Relaxed structures: Pnma YCuS2(100) on Fm-3m BaO(100)

3 cells of YCuS2(100) on 5 of BaO(100), with [010] along [011]; the film is strained by +4.4% and −0.8% in the plane and −1.9% along its normal. The learned potential PET-MAD placed the film on the substrate, for up to three pairs of terminations. DFT then relaxed up to 6 Å on each side of the interface, with the rest of the substrate held and the rest of the film rigid, and the same atoms of each slab alone.

The interface (35 Ba, 18 Cu, 35 O, 36 S and 18 Y atoms), relaxed in r2SCAN+rVV10:
142
Lattice="3.9007 0 0 0 19.5034 0 0 0 51.2" pbc="T T F"
Ba 3.9 -0.001 6.511
Ba 3.9 3.899 6.511
Ba 3.9 7.8 6.511
Ba 3.9 11.701 6.511
Ba 3.9 15.601 6.511
O 1.946 1.942 6.649
O 1.946 5.843 6.649
O 1.946 9.743 6.649
O 1.946 13.644 6.649
O 1.946 17.545 6.649
O 3.893 0.004 9.183
Ba 1.953 1.954 9.241
O 3.893 3.905 9.183
Ba 1.953 5.855 9.241
O 3.893 7.806 9.183
Ba 1.953 9.755 9.241
O 3.893 11.706 9.183
Ba 1.953 13.656 9.241
O 3.893 15.607 9.183
Ba 1.953 17.557 9.241
Ba 0 0 12.021
O 1.95 1.95 12.021
Ba 0 3.901 12.021
O 1.95 5.851 12.021
Ba 0 7.801 12.021
O 1.95 9.752 12.021
Ba 0 11.702 12.021
O 1.95 13.652 12.021
Ba 0 15.603 12.021
O 1.95 17.553 12.021
O 0 0 14.779
Ba 1.95 1.95 14.779
O 0 3.901 14.779
Ba 1.95 5.851 14.779
O 0 7.801 14.779
Ba 1.95 9.752 14.779
O 0 11.702 14.779
Ba 1.95 13.652 14.779
O 0 15.603 14.779
Ba 1.95 17.553 14.779
Ba 0 0 17.538
O 1.95 1.95 17.538
Ba 0 3.901 17.538
O 1.95 5.851 17.538
Ba 0 7.801 17.538
O 1.95 9.752 17.538
Ba 0 11.702 17.538
O 1.95 13.652 17.538
Ba 0 15.603 17.538
O 1.95 17.553 17.538
Ba 1.949 1.909 20.262
O 3.899 3.994 20.343
Ba 1.95 5.875 20.26
O 3.898 7.669 20.332
Ba 1.949 9.682 20.335
O 0 11.665 20.338
Ba 1.955 13.646 20.28
O 0.003 15.572 20.346
Ba 1.953 17.528 20.285
O 3.899 0.021 20.356
O 1.951 2.059 22.797
O 1.94 17.666 22.805
O 1.935 9.642 22.859
O 1.948 13.624 22.904
Ba 0.002 11.745 22.983
Ba 0.008 3.721 23.065
Ba 0.019 15.587 23.082
Ba 3.892 19.434 23.055
Ba 3.891 8.05 23.543
O 1.923 6.096 24.331
S 3.88 10.425 25.921
S 3.877 3.627 26.046
S 3.877 16.935 25.959
Y 1.927 5.426 26.272
Y 1.93 11.78 27.025
Y 1.927 18.286 27.061
S 3.878 7.052 27.854
S 3.878 0.506 28.018
Cu 3.879 9.386 27.979
S 3.879 13.562 27.965
Cu 3.879 15.954 28.04
Cu 3.877 3.006 28.205
Cu 1.928 7.75 29.043
Cu 1.928 1.433 29.135
Cu 1.929 14.361 29.112
S 1.927 3.788 29.185
S 1.929 10.262 29.168
S 1.928 16.744 29.214
Y 3.878 5.407 30.241
Y 3.878 11.909 30.369
Y 3.878 18.462 30.376
S 1.928 0.494 31.228
S 1.928 6.995 31.228
S 1.928 13.496 31.228
S 3.879 3.744 32.425
S 3.879 10.245 32.425
S 3.879 16.747 32.425
Y 1.93 2.168 33.336
Y 1.93 8.669 33.336
Y 1.93 15.17 33.336
Cu 3.878 4.701 34.514
Cu 3.878 11.202 34.514
Cu 3.878 17.704 34.514
S 3.88 0.606 34.599
S 3.88 7.107 34.599
S 3.88 13.608 34.599
S 1.927 3.831 35.623
S 1.927 10.332 35.623
S 1.927 16.833 35.623
Cu 1.93 6.242 35.705
Cu 1.93 12.743 35.705
Cu 1.93 19.244 35.705
Y 3.878 2.27 36.887
Y 3.878 8.771 36.887
Y 3.878 15.272 36.887
S 1.928 0.689 37.797
S 1.928 7.191 37.797
S 1.928 13.692 37.797
S 3.877 3.94 38.995
S 3.877 10.441 38.995
S 3.877 16.942 38.995
Y 1.927 5.504 39.892
Y 1.927 12.005 39.892
Y 1.927 18.507 39.892
S 3.878 0.656 41.071
Cu 3.878 3.043 41.123
S 3.878 7.157 41.071
Cu 3.878 9.544 41.123
S 3.878 13.659 41.071
Cu 3.878 16.045 41.123
S 1.929 3.891 42.227
S 1.929 10.392 42.227
S 1.929 16.893 42.227
Cu 1.936 1.482 42.313
Cu 1.936 7.983 42.313
Cu 1.936 14.484 42.313
Y 3.879 5.697 43.295
Y 3.879 12.198 43.295
Y 3.879 18.7 43.295
S 1.929 0.498 44.376
S 1.929 6.999 44.376
S 1.929 13.5 44.376

The strained slab of Pnma YCuS2(100) alone (18 Cu, 36 S and 18 Y atoms), relaxed in r2SCAN+rVV10:
72
Lattice="3.9007 0 0 0 19.5034 0 0 0 32" pbc="T T F"
S 3.841 3.695 6.751
S 3.843 10.196 6.753
S 3.843 16.697 6.752
Y 1.891 5.029 7.804
Y 1.893 11.53 7.804
Y 1.892 18.031 7.804
Cu 3.841 2.739 8.826
Cu 3.848 9.245 8.831
Cu 3.843 15.743 8.828
S 3.841 0.343 8.86
S 3.842 6.844 8.86
S 3.842 13.345 8.86
Cu 1.89 1.169 9.987
S 1.891 3.572 10.044
Cu 1.895 7.668 9.986
S 1.892 10.073 10.044
Cu 1.889 14.171 9.986
S 1.892 16.574 10.044
Y 3.841 5.242 11.213
Y 3.842 11.744 11.214
Y 3.842 18.245 11.214
S 1.891 0.301 12.118
S 1.891 6.802 12.118
S 1.891 13.303 12.118
S 3.842 3.551 13.315
S 3.842 10.053 13.315
S 3.842 16.554 13.315
Y 1.893 1.975 14.226
Y 1.893 8.476 14.226
Y 1.893 14.977 14.226
Cu 3.841 4.508 15.404
Cu 3.841 11.009 15.404
Cu 3.841 17.511 15.404
S 3.842 0.413 15.489
S 3.842 6.914 15.489
S 3.842 13.415 15.489
S 1.889 3.638 16.513
S 1.889 10.139 16.513
S 1.889 16.64 16.513
Cu 1.893 6.049 16.595
Cu 1.893 12.55 16.595
Cu 1.893 19.051 16.595
Y 3.841 2.077 17.777
Y 3.841 8.578 17.777
Y 3.841 15.079 17.777
S 1.891 0.496 18.687
S 1.891 6.998 18.687
S 1.891 13.499 18.687
S 3.84 3.747 19.885
S 3.84 10.248 19.885
S 3.84 16.749 19.885
Y 1.89 5.311 20.782
Y 1.89 11.813 20.782
Y 1.89 18.314 20.782
S 3.841 0.463 21.961
Cu 3.841 2.85 22.013
S 3.841 6.964 21.961
Cu 3.841 9.351 22.013
S 3.841 13.466 21.961
Cu 3.841 15.852 22.013
S 1.892 3.698 23.117
S 1.892 10.199 23.117
S 1.892 16.7 23.117
Cu 1.899 1.289 23.203
Cu 1.899 7.79 23.203
Cu 1.899 14.291 23.203
Y 3.842 5.504 24.186
Y 3.842 12.005 24.186
Y 3.842 18.507 24.186
S 1.892 0.305 25.266
S 1.892 6.806 25.266
S 1.892 13.307 25.266
